Relaxed surfaces of Tl3Y3WO12 (R3)

Miller indices refer to the conventional cell with roughly a = 9.8 Å, c = 9.5 Å. A slab's termination, or an adsorbate's site, needn't be the most stable one. Unless it was free, the lattice is the bulk crystal's, which may come from another functional.

A (0001) slab (48 O, 12 Tl, 4 W and 12 Y atoms), relaxed in r2SCAN with the first 32 atoms held:
76
Lattice="9.7653 0 0 4.8826 8.457 0 0 0 26.9037" pbc="T T F"
O 3.789 1.099 11.083
O 6.919 2.731 11.083
O 3.94 4.626 11.083
Tl 5.739 0.742 11.639
Tl 2.656 3.115 11.639
Tl 6.253 4.599 11.639
W 9.765 5.638 11.848
Y 8.973 2.27 11.937
Y 13.078 6.636 11.937
Y 7.244 8.008 11.937
O 7.657 0.307 12.302
O 1.32 1.672 12.302
O 5.671 6.477 12.302
O 8.794 4.358 12.947
O 11.359 5.437 12.947
O 9.142 7.119 12.947
O 5.275 1.263 13.956
O 3.338 3.257 13.956
O 6.034 3.937 13.956
O 8.823 1.807 14.236
O 13.554 6.737 14.236
O 6.919 8.369 14.236
Tl 7.538 0.296 14.792
Tl 1.37 1.78 14.792
Tl 5.739 6.38 14.792
W 4.883 2.819 15.001
Y 8.196 3.817 15.09
Y 12.127 5.189 15.09
Y 8.973 7.908 15.09
O 10.553 3.658 15.455
O 7.657 5.945 15.455
O 11.086 7.31 15.455
O 8.2 0.443 7.75
O 1.166 1.134 7.75
O 5.281 6.88 7.75
O 8.751 3.886 7.96
O 11.79 5.636 7.96
O 8.755 7.392 7.96
Tl 10.69 3.617 8.449
Tl 7.553 5.847 8.449
Tl 11.053 7.45 8.449
W 0 0 8.629
Y 3.207 0.896 8.826
Y 7.386 2.329 8.826
Y 4.056 5.232 8.826
O 5.588 0.936 8.888
O 2.899 3.15 8.888
O 6.161 4.372 8.888
O 9.149 1.496 9.868
O 13.66 7.175 9.868
O 6.487 8.243 9.868
O 10.267 4.104 10.819
O 8.186 5.971 10.819
O 10.843 6.839 10.819
O 3.917 1.533 16.103
O 6.479 2.626 16.103
O 4.252 4.298 16.103
O 8.159 0.418 17.085
O 1.165 1.182 17.085
O 5.324 6.857 17.085
O 8.714 3.894 17.442
O 11.801 5.599 17.442
O 8.781 7.42 17.442
Tl 10.704 3.451 17.837
Tl 7.402 5.919 17.837
Tl 11.19 7.544 17.837
Y 3.256 1.035 18.193
Y 7.241 2.302 18.193
Y 4.151 5.12 18.193
W 0 0 18.336
O 5.56 0.875 18.648
O 2.861 3.205 18.648
O 6.227 4.377 18.648
O 9.143 1.506 19.186
O 13.655 7.165 19.186
O 6.498 8.243 19.186
